Relaxed structures from a DFT study of SiO adsorbed on Si-terminated hexagonal MoSi2(10-11)

They can include metastable forms and reference structures, such as a clean host or a free molecule. Learned potentials proposed many of the starting structures, and made any amorphous part.

A slab (Mo18OSi43), relaxed in rev-vdW-DF2 with the first 27 atoms held:
62
Lattice="10.3614 0 0 -1.1248 10.3002 0 0 0 22.5" pbc="T T F"
Si 4.466 0.665 6
Si 9.451 2.389 6.018
Si 7.545 4.098 6
Si 2.169 5.822 6.018
Si 0.262 7.532 6
Si 5.248 9.255 6.018
Si 1.502 1.751 6.596
Si 4.58 5.184 6.596
Si 7.659 8.617 6.596
Si 7.383 1.099 7.139
Mo 5.476 2.832 7.148
Si 0.1 4.532 7.139
Mo 8.555 6.265 7.148
Si 3.179 7.965 7.139
Mo 1.273 9.699 7.148
Mo 9.818 0.487 7.717
Mo 2.536 3.92 7.717
Mo 5.614 7.354 7.717
Si 3.408 1.566 8.296
Mo 8.417 3.292 8.287
Si 6.487 4.999 8.296
Mo 1.134 6.726 8.287
Si -0.796 8.433 8.296
Mo 4.213 10.159 8.287
Si 0.491 2.657 8.839
Si 3.57 6.09 8.839
Si 6.649 9.524 8.839
Si 1.415 0.352 9.352
Si 6.356 2.104 9.43
Si 4.463 3.809 9.367
Si 9.437 5.563 9.413
Si 7.537 7.234 9.382
Si 2.172 8.943 9.416
Si 8.732 1.46 10.057
Si 1.472 4.905 10.083
Si 4.579 8.344 10.077
Si 4.32 0.807 10.519
Mo 5.437 5.985 10.47
Mo 8.509 9.423 10.486
Mo 2.312 2.539 10.571
Si 7.343 4.256 10.59
Si 0.089 7.69 10.583
Mo 9.766 3.616 11.065
Mo 6.753 0.167 11.238
Mo 2.519 7.047 11.176
Si 0.328 1.196 11.594
Mo 5.245 3.061 11.608
Mo 8.354 6.49 11.62
Mo 1.104 9.876 11.614
Si 6.459 8.097 11.821
Si 3.381 4.678 11.87
Si 3.511 9.227 12.244
Si 7.53 2.453 12.331
Si 0.366 5.864 12.285
Si 3.513 1.52 12.725
Si 1.253 3.689 12.842
Si 6.316 5.194 12.828
Si 4.518 6.805 12.837
Si -0.931 8.584 12.822
Si 7.653 10.213 12.905
Si 9.573 2.242 13.427
O 0.561 2.904 14.21

A slab (Mo18OSi43), relaxed in rev-vdW-DF2 with the first 27 atoms held:
62
Lattice="10.3614 0 0 -1.1248 10.3002 0 0 0 22.5" pbc="T T F"
Si 4.466 0.665 6
Si 9.451 2.389 6.018
Si 7.545 4.098 6
Si 2.169 5.822 6.018
Si 0.262 7.532 6
Si 5.248 9.255 6.018
Si 1.502 1.751 6.596
Si 4.58 5.184 6.596
Si 7.659 8.617 6.596
Si 7.383 1.099 7.139
Mo 5.476 2.832 7.148
Si 0.1 4.532 7.139
Mo 8.555 6.265 7.148
Si 3.179 7.965 7.139
Mo 1.273 9.699 7.148
Mo 9.818 0.487 7.717
Mo 2.536 3.92 7.717
Mo 5.614 7.354 7.717
Si 3.408 1.566 8.296
Mo 8.417 3.292 8.287
Si 6.487 4.999 8.296
Mo 1.134 6.726 8.287
Si -0.796 8.433 8.296
Mo 4.213 10.159 8.287
Si 0.491 2.657 8.839
Si 3.57 6.09 8.839
Si 6.649 9.524 8.839
Si 4.488 3.796 9.345
Si 1.366 0.38 9.406
Si 6.401 2.076 9.419
Si 9.437 5.579 9.428
Si 7.538 7.239 9.404
Si 2.149 8.96 9.429
Si 8.824 1.475 10.145
Si 1.468 4.903 10.078
Si 4.584 8.343 10.076
Si 4.299 0.82 10.517
Mo 2.364 2.549 10.478
Mo 5.446 5.973 10.482
Mo 8.492 9.396 10.471
Si 7.333 4.197 10.553
Si 0.084 7.697 10.636
Mo 9.763 3.682 11.053
Mo 6.711 0.185 11.171
Mo 2.554 7.055 11.198
Mo 5.245 3.054 11.593
Mo 1.051 9.95 11.636
Si 3.391 4.707 11.681
Mo 8.391 6.445 11.686
Si 6.522 8.154 11.858
Si 0.588 1.662 12.199
Si 3.466 9.321 12.216
Si 7.6 2.348 12.346
Si 0.501 5.793 12.281
Si 3.395 1.618 12.746
Si 9.045 0.188 12.785
Si 4.619 6.936 12.819
Si 9.372 8.586 12.842
Si 6.116 5.088 12.86
Si 8.59 4.322 13.252
Si 0.729 3.73 13.609
O 9.643 4.03 14.518

A slab (Mo18OSi43), relaxed in rev-vdW-DF2 with the first 27 atoms held:
62
Lattice="10.3614 0 0 -1.1248 10.3002 0 0 0 22.5" pbc="T T F"
Si 4.466 0.665 6
Si 9.451 2.389 6.018
Si 7.545 4.098 6
Si 2.169 5.822 6.018
Si 0.262 7.532 6
Si 5.248 9.255 6.018
Si 1.502 1.751 6.596
Si 4.58 5.184 6.596
Si 7.659 8.617 6.596
Si 7.383 1.099 7.139
Mo 5.476 2.832 7.148
Si 0.1 4.532 7.139
Mo 8.555 6.265 7.148
Si 3.179 7.965 7.139
Mo 1.273 9.699 7.148
Mo 9.818 0.487 7.717
Mo 2.536 3.92 7.717
Mo 5.614 7.354 7.717
Si 3.408 1.566 8.296
Mo 8.417 3.292 8.287
Si 6.487 4.999 8.296
Mo 1.134 6.726 8.287
Si -0.796 8.433 8.296
Mo 4.213 10.159 8.287
Si 0.491 2.657 8.839
Si 3.57 6.09 8.839
Si 6.649 9.524 8.839
Si 1.391 0.365 9.372
Si 6.37 2.091 9.415
Si 4.474 3.803 9.37
Si 9.441 5.549 9.434
Si 7.549 7.235 9.384
Si 2.158 8.957 9.428
Si 8.781 1.47 10.082
Si 1.47 4.926 10.076
Si 4.569 8.347 10.082
Mo 2.326 2.567 10.496
Si 7.337 4.242 10.548
Mo 5.452 5.986 10.491
Mo 8.502 9.408 10.477
Si 4.267 0.827 10.572
Si 0.08 7.68 10.622
Mo 9.765 3.621 11.143
Mo 6.706 0.196 11.169
Mo 2.534 7.06 11.187
Mo 5.251 3.03 11.618
Mo 1.054 9.919 11.608
Mo 8.387 6.491 11.658
Si 3.336 4.683 11.803
Si 6.471 8.158 11.817
Si 0.318 1.284 11.857
Si 7.666 2.394 12.227
Si 3.457 9.297 12.231
Si 0.474 5.819 12.335
Si 8.784 0.054 12.834
Si 3.216 1.723 12.825
Si 4.561 6.94 12.844
Si 9.362 8.642 12.837
Si 1.442 3.455 12.885
Si 5.875 5.013 12.922
O 7.465 5.473 13.442
Si 8.989 4.606 13.655

A slab (Mo18OSi43), relaxed in rev-vdW-DF2 with the first 27 atoms held:
62
Lattice="10.3614 0 0 -1.1248 10.3002 0 0 0 22.5" pbc="T T F"
Si 4.466 0.665 6
Si 9.451 2.389 6.018
Si 7.545 4.098 6
Si 2.169 5.822 6.018
Si 0.262 7.532 6
Si 5.248 9.255 6.018
Si 1.502 1.751 6.596
Si 4.58 5.184 6.596
Si 7.659 8.617 6.596
Si 7.383 1.099 7.139
Mo 5.476 2.832 7.148
Si 0.1 4.532 7.139
Mo 8.555 6.265 7.148
Si 3.179 7.965 7.139
Mo 1.273 9.699 7.148
Mo 9.818 0.487 7.717
Mo 2.536 3.92 7.717
Mo 5.614 7.354 7.717
Si 3.408 1.566 8.296
Mo 8.417 3.292 8.287
Si 6.487 4.999 8.296
Mo 1.134 6.726 8.287
Si -0.796 8.433 8.296
Mo 4.213 10.159 8.287
Si 0.491 2.657 8.839
Si 3.57 6.09 8.839
Si 6.649 9.524 8.839
Si 1.385 0.37 9.377
Si 6.357 2.081 9.427
Si 4.475 3.805 9.354
Si 9.435 5.557 9.434
Si 7.528 7.231 9.394
Si 2.164 8.973 9.426
Si 8.768 1.468 10.116
Si 1.489 4.923 10.052
Si 4.582 8.354 10.09
Mo 2.319 2.564 10.496
Mo 5.451 5.984 10.472
Mo 8.496 9.402 10.488
Si 4.266 0.839 10.576
Si 7.327 4.188 10.611
Si 0.081 7.7 10.606
Mo 9.807 3.65 11.078
Mo 6.713 0.185 11.217
Mo 2.537 7.075 11.162
Mo 5.209 3.047 11.581
Mo 1.049 9.923 11.612
Mo 8.398 6.438 11.719
Si 3.36 4.701 11.802
Si 0.301 1.3 11.873
Si 6.518 8.139 11.868
Si 3.443 9.312 12.239
Si 0.527 5.846 12.255
Si 7.509 2.291 12.428
Si 8.827 0.026 12.838
Si 3.202 1.748 12.84
Si 6.037 5.097 12.832
Si 4.581 6.961 12.812
Si 9.381 8.616 12.848
Si 1.427 3.505 12.891
Si 8.729 4.409 13.158
O 8.025 3.06 13.882

A slab (Mo18OSi43), relaxed in rev-vdW-DF2 with the first 27 atoms held:
62
Lattice="10.3614 0 0 -1.1248 10.3002 0 0 0 22.5" pbc="T T F"
Si 4.466 0.665 6
Si 9.451 2.389 6.018
Si 7.545 4.098 6
Si 2.169 5.822 6.018
Si 0.262 7.532 6
Si 5.248 9.255 6.018
Si 1.502 1.751 6.596
Si 4.58 5.184 6.596
Si 7.659 8.617 6.596
Si 7.383 1.099 7.139
Mo 5.476 2.832 7.148
Si 0.1 4.532 7.139
Mo 8.555 6.265 7.148
Si 3.179 7.965 7.139
Mo 1.273 9.699 7.148
Mo 9.818 0.487 7.717
Mo 2.536 3.92 7.717
Mo 5.614 7.354 7.717
Si 3.408 1.566 8.296
Mo 8.417 3.292 8.287
Si 6.487 4.999 8.296
Mo 1.134 6.726 8.287
Si -0.796 8.433 8.296
Mo 4.213 10.159 8.287
Si 0.491 2.657 8.839
Si 3.57 6.09 8.839
Si 6.649 9.524 8.839
Si 1.413 0.358 9.353
Si 6.355 2.106 9.436
Si 4.467 3.805 9.354
Si 9.432 5.548 9.422
Si 7.547 7.229 9.381
Si 2.167 8.956 9.414
Si 8.723 1.472 10.072
Si 1.472 4.917 10.084
Si 4.571 8.348 10.079
Mo 5.436 5.986 10.467
Mo 8.508 9.424 10.476
Si 4.299 0.824 10.554
Mo 2.302 2.554 10.559
Si 7.362 4.237 10.634
Si 0.085 7.678 10.597
Mo 9.798 3.611 11.081
Mo 6.736 0.173 11.236
Mo 2.518 7.06 11.165
Si 0.309 1.176 11.626
Mo 5.227 3.068 11.598
Mo 8.356 6.482 11.625
Mo 1.093 9.88 11.609
Si 3.418 4.734 11.764
Si 6.467 8.101 11.795
Si 3.495 9.255 12.242
Si 0.392 5.808 12.274
Si 7.448 2.417 12.439
Si 3.367 1.631 12.769
Si 6.287 5.186 12.838
Si 4.515 6.82 12.835
Si -0.911 8.558 12.826
Si 7.696 10.208 12.841
Si 1.354 3.644 12.978
Si 9.745 2.445 13.418
O 8.167 2.631 13.983
